Relaxed surfaces of SrN4HfTaK (P4/nmm)

Miller indices refer to the conventional cell with roughly a = 4.0 Å, c = 16.6 Å. A slab's termination, or an adsorbate's site, needn't be the most stable one. Unless it was free, the lattice is the bulk crystal's, which may come from another functional.

A (001) slab (2 Hf, 2 K, 8 N, 2 Sr and 2 Ta atoms), relaxed in r2SCAN:
16
Lattice="4.0106 0 0 0 4.0106 0 0 0 29.9996" pbc="T T F"
K 1.003 1.003 7.783
N 3.008 3.008 8.373
Ta 3.008 3.008 10.151
N 3.008 1.003 10.883
N 1.003 3.008 10.883
Hf 1.003 1.003 11.646
N 1.003 1.003 13.635
Sr 3.008 3.008 13.828
Sr 1.003 1.003 16.171
N 3.008 3.008 16.364
Hf 3.008 3.008 18.354
N 3.008 1.003 19.117
N 1.003 3.008 19.117
Ta 1.003 1.003 19.848
N 1.003 1.003 21.627
K 3.008 3.008 22.216

A (100) slab (6 Hf, 6 K, 24 N, 6 Sr and 6 Ta atoms), relaxed in r2SCAN:
48
Lattice="4.0106 0 0 0 16.7166 0 0 0 25.5865" pbc="T T F"
N 3.008 4.224 7.717
K 1.003 9.435 7.802
N 3.008 12.904 7.819
Ta 1.003 4.946 7.868
Hf 1.003 13.623 7.872
Sr 1.003 1.17 8.042
N 1.003 6.704 7.996
N 1.003 15.517 8.298
N 3.008 10.187 9.549
N 3.008 1.46 9.698
Hf 3.008 3.46 9.74
Ta 3.008 11.982 9.666
N 1.003 4.235 9.765
K 3.008 7.267 9.838
N 1.003 12.725 9.765
Sr 3.008 15.554 9.872
K 1.003 9.538 11.694
Sr 1.003 1.181 11.826
N 3.008 4.178 11.769
Ta 1.003 4.898 11.834
N 3.008 12.588 11.78
Hf 1.003 13.357 11.817
N 1.003 6.674 11.883
N 1.003 15.338 11.972
N 3.008 1.379 13.614
N 3.008 10.043 13.704
Hf 3.008 3.36 13.77
N 1.003 4.129 13.806
Ta 3.008 11.819 13.753
N 1.003 12.538 13.818
Sr 3.008 15.536 13.76
K 3.008 7.179 13.893
Sr 1.003 1.162 15.714
K 1.003 9.449 15.749
N 3.008 3.991 15.821
N 3.008 12.481 15.821
Hf 1.003 13.257 15.847
Ta 1.003 4.735 15.921
N 1.003 15.256 15.888
N 1.003 6.53 16.038
N 3.008 1.199 17.289
Sr 3.008 15.546 17.545
N 3.008 10.013 17.59
Hf 3.008 3.094 17.715
Ta 3.008 11.771 17.719
N 1.003 3.813 17.767
K 3.008 7.282 17.785
N 1.003 12.492 17.869

A (112) slab (8 Hf, 8 K, 32 N, 8 Sr and 8 Ta atoms), relaxed in r2SCAN:
64
Lattice="5.6718 0 0 0 17.6526 0 0 0 25.8732" pbc="T T F"
Ta 0 3.051 7.962
Hf 2.836 12.217 7.971
N 0 4.798 8.365
K 2.836 5.462 8.643
N 2.836 14.058 8.651
Sr 0 14.222 8.811
N 1.384 2.186 8.959
N 4.288 2.186 8.959
N 1.488 11.269 8.998
N 4.184 11.269 8.998
K 0 7.648 9.212
N 2.836 8.267 9.359
Sr 2.836 16.443 9.449
N 0 16.583 9.596
Ta 2.836 9.935 10.018
Hf 0 0.87 10.053
Ta 2.836 2.36 10.435
Hf 0 11.323 10.464
N 2.836 4.037 11.04
N 0 13.184 11.184
K 0 4.53 11.261
Sr 2.836 13.308 11.26
N 1.421 1.176 11.594
N 4.251 1.176 11.594
N 1.413 10.08 11.573
N 4.259 10.08 11.573
K 2.836 6.757 11.952
N 2.836 15.793 12.043
N 0 7.274 12.08
Sr 0 15.6 12.056
Hf 2.836 0.028 12.693
Ta 0 8.955 12.669
Ta 0 1.408 13.204
Hf 2.836 10.335 13.18
N 0 3.089 13.793
N 2.836 12.223 13.83
Sr 0 12.416 13.817
K 2.836 3.606 13.921
N 1.413 0.283 14.3
N 4.259 0.283 14.3
N 1.421 9.187 14.279
N 4.251 9.187 14.279
K 0 5.833 14.612
Sr 2.836 14.707 14.613
N 0 14.831 14.689
N 2.836 6.326 14.833
Ta 2.836 8.003 15.438
Hf 0 16.692 15.409
Hf 0 9.493 15.821
Ta 2.836 0.428 15.856
N 0 11.433 16.277
Sr 2.836 11.573 16.424
N 2.836 2.096 16.515
K 0 2.715 16.662
N 1.384 8.177 16.914
N 4.288 8.177 16.914
N 1.488 16.746 16.875
N 4.184 16.746 16.875
Sr 0 13.794 17.063
K 2.836 4.901 17.23
N 2.836 13.958 17.222
N 0 5.565 17.508
Ta 0 7.312 17.911
Hf 2.836 15.799 17.902

A (113) slab (10 Hf, 10 K, 40 N, 10 Sr and 10 Ta atoms), relaxed in r2SCAN:
80
Lattice="5.6718 0 0 2.8359 18.757 0 0 0 28.7126" pbc="T T F"
Hf 5.672 10.133 7.932
K 2.836 5.586 8.435
N 5.672 6.069 8.611
N 4.317 9.06 8.819
N 7.027 9.06 8.819
N 5.672 11.836 8.889
Sr 2.836 11.899 9.091
Ta 2.836 18.308 9.146
Ta 5.672 7.566 9.579
N 5.672 1.24 9.74
N 4.225 17.348 10.048
N 7.119 17.348 10.048
K 2.836 1.787 10.15
Sr 5.672 14.026 10.061
N 2.836 14.081 10.247
Hf 2.836 8.823 10.283
K 5.672 4.012 10.749
Hf 2.836 15.926 10.976
N 2.836 4.525 11.117
N 1.429 7.39 11.124
N 4.243 7.39 11.124
N 2.836 10.517 11.326
Sr 5.672 10.647 11.364
Ta 5.672 17.327 11.549
Ta 2.836 6.077 12.005
N 2.836 0.155 12.36
Sr 2.836 12.762 12.526
N 4.259 16.019 12.545
N 7.085 16.019 12.545
K 5.672 0.619 12.607
N 5.672 12.946 12.554
Hf 5.672 7.388 12.733
Hf 5.672 14.712 13.476
K 2.836 2.709 13.56
N 1.42 6.049 13.62
N 4.252 6.049 13.62
N 5.672 3.184 13.75
N 5.672 9.154 13.668
Sr 2.836 9.359 13.805
Ta 2.836 16.024 14.158
Ta 5.672 4.768 14.555
Sr 5.672 11.432 14.908
N 2.836 11.638 15.045
N 2.836 17.608 14.963
N 4.256 14.743 15.093
N 7.088 14.743 15.093
Hf 2.836 6.08 15.236
K 5.672 18.083 15.153
Hf 2.836 13.404 15.979
K 5.672 1.416 16.106
N 1.423 4.773 16.167
N 4.249 4.773 16.167
N 2.836 7.845 16.159
Sr 5.672 8.03 16.186
N 2.836 1.879 16.352
Ta 5.672 14.715 16.707
Ta 2.836 3.465 17.163
Sr 2.836 10.145 17.349
N 5.672 10.275 17.386
N 4.265 13.402 17.588
N 7.079 13.402 17.588
N 5.672 16.267 17.596
Hf 5.672 4.866 17.737
K 2.836 16.78 17.963
Hf 5.672 11.969 18.43
N 5.672 6.711 18.466
K 2.836 0.248 18.563
N 1.389 3.444 18.665
N 4.283 3.444 18.665
Sr 2.836 6.766 18.651
N 5.672 0.795 18.973
Ta 2.836 13.226 19.134
Ta 5.672 2.484 19.566
Sr 5.672 8.893 19.622
N 2.836 8.956 19.823
N 4.191 11.732 19.894
N 7.152 11.732 19.894
N 2.836 14.723 20.101
K 5.672 15.206 20.278
Hf 2.836 10.659 20.781

A (201) slab (12 Hf, 12 K, 48 N, 12 Sr and 12 Ta atoms), relaxed in r2SCAN:
96
Lattice="4.0106 0 0 0 33.6728 0 0 0 29.0844" pbc="T T F"
N 1.003 10.048 7.806
Ta 1.003 11.791 7.917
N 3.008 12.533 7.913
Sr 1.003 15.36 8.623
Hf 1.003 19.615 8.989
N 3.008 20.334 9.035
N 1.003 17.683 9.168
K 3.008 9.136 9.288
K 1.003 23.768 9.461
N 1.003 12.144 9.931
Hf 3.008 12.901 10.019
N 1.003 26.46 9.991
N 3.008 28.954 10.04
Ta 1.003 28.219 10.091
N 3.008 14.883 10.281
Sr 3.008 17.45 10.726
Sr 1.003 31.955 10.773
N 1.003 20.253 10.988
Ta 3.008 21.004 10.985
N 3.008 22.798 11.102
Hf 1.003 2.533 11.174
N 3.008 3.268 11.212
N 1.003 0.603 11.35
K 1.003 6.482 11.598
N 1.003 9.33 11.602
K 3.008 25.656 11.741
Ta 1.003 11.105 11.824
N 3.008 11.814 11.892
N 1.003 28.676 12.065
Hf 3.008 29.447 12.142
Sr 1.003 14.86 12.341
N 3.008 31.439 12.368
N 1.003 17.374 12.844
Sr 3.008 0.339 12.909
Hf 1.003 19.359 12.941
N 3.008 20.124 13.004
N 1.003 3.194 13.164
Ta 3.008 3.926 13.172
N 3.008 5.729 13.272
K 1.003 23.156 13.309
K 3.008 8.645 13.639
N 1.003 25.97 13.84
N 1.003 11.603 13.901
Hf 3.008 12.393 13.96
Ta 1.003 27.737 14.024
N 3.008 14.376 14.091
N 3.008 28.456 14.053
Sr 1.003 31.431 14.518
Sr 3.008 16.928 14.567
N 1.003 0.31 14.993
N 1.003 19.903 15.031
Hf 1.003 2.294 15.125
Ta 3.008 20.623 15.06
N 3.008 3.084 15.184
N 3.008 22.39 15.245
K 1.003 6.042 15.446
N 1.003 8.958 15.812
K 3.008 25.204 15.775
Ta 1.003 10.76 15.913
N 3.008 11.493 15.92
N 1.003 28.236 16.08
Hf 3.008 29.001 16.144
Sr 1.003 14.347 16.176
N 3.008 30.986 16.24
N 1.003 16.92 16.717
Sr 3.008 33.5 16.743
Hf 1.003 18.912 16.942
N 3.008 19.684 17.02
N 1.003 2.873 17.193
Ta 3.008 3.582 17.261
K 1.003 22.704 17.343
N 3.008 5.357 17.482
K 3.008 8.205 17.486
N 3.008 14.083 17.734
N 1.003 11.419 17.873
Hf 3.008 12.154 17.91
N 1.003 25.561 17.982
Ta 1.003 27.356 18.1
N 3.008 28.107 18.096
Sr 3.008 16.405 18.312
Sr 1.003 30.91 18.358
N 1.003 33.476 18.803
N 1.003 19.406 19.045
Ta 3.008 20.14 18.993
Hf 1.003 1.786 19.066
N 3.008 21.9 19.094
N 3.008 2.543 19.154
K 3.008 24.591 19.623
K 1.003 5.551 19.796
N 3.008 30.677 19.917
N 1.003 28.026 20.049
Hf 3.008 28.745 20.095
Sr 3.008 33 20.461
N 1.003 2.153 21.172
Ta 3.008 2.896 21.167
N 3.008 4.639 21.278

A (101) slab (6 Hf, 6 K, 24 N, 6 Sr and 6 Ta atoms), relaxed in r2SCAN:
48
Lattice="4.0106 0 0 0 17.1909 0 0 0 27.23" pbc="T T F"
N 1.003 11.598 8.095
Hf 3.008 12.252 8.234
K 1.003 6.086 8.539
N 3.008 14.054 8.99
Sr 3.008 16.402 9.134
N 1.003 2.385 9.316
N 1.003 8.584 9.406
Ta 3.008 3.02 9.639
Ta 1.003 10.335 9.722
N 3.008 4.786 9.934
N 3.008 11.071 9.98
Sr 1.003 13.767 10.516
N 1.003 16.465 10.807
K 3.008 7.637 11.064
Hf 1.003 1.222 11.217
N 3.008 2.027 11.367
N 1.003 10.536 11.943
Hf 3.008 11.273 12.083
K 1.003 4.939 12.224
N 3.008 13.189 12.6
Sr 3.008 15.72 12.87
N 1.003 7.639 13.238
N 1.003 1.531 13.316
Ta 3.008 2.209 13.566
Ta 1.003 9.368 13.664
N 3.008 10.046 13.914
N 3.008 3.938 13.992
Sr 1.003 13.048 14.36
N 1.003 15.579 14.63
K 3.008 6.638 15.006
Hf 1.003 0.304 15.147
N 3.008 1.04 15.287
N 1.003 9.55 15.863
Hf 3.008 10.355 16.013
K 1.003 3.94 16.166
N 3.008 12.303 16.423
Sr 3.008 15.001 16.714
N 1.003 0.506 17.25
N 1.003 6.791 17.296
Ta 3.008 1.242 17.508
Ta 1.003 8.557 17.591
N 3.008 2.993 17.824
N 3.008 9.192 17.914
Sr 1.003 12.365 18.096
N 1.003 14.714 18.24
K 3.008 5.491 18.691
Hf 1.003 16.516 18.996
N 3.008 17.17 19.135
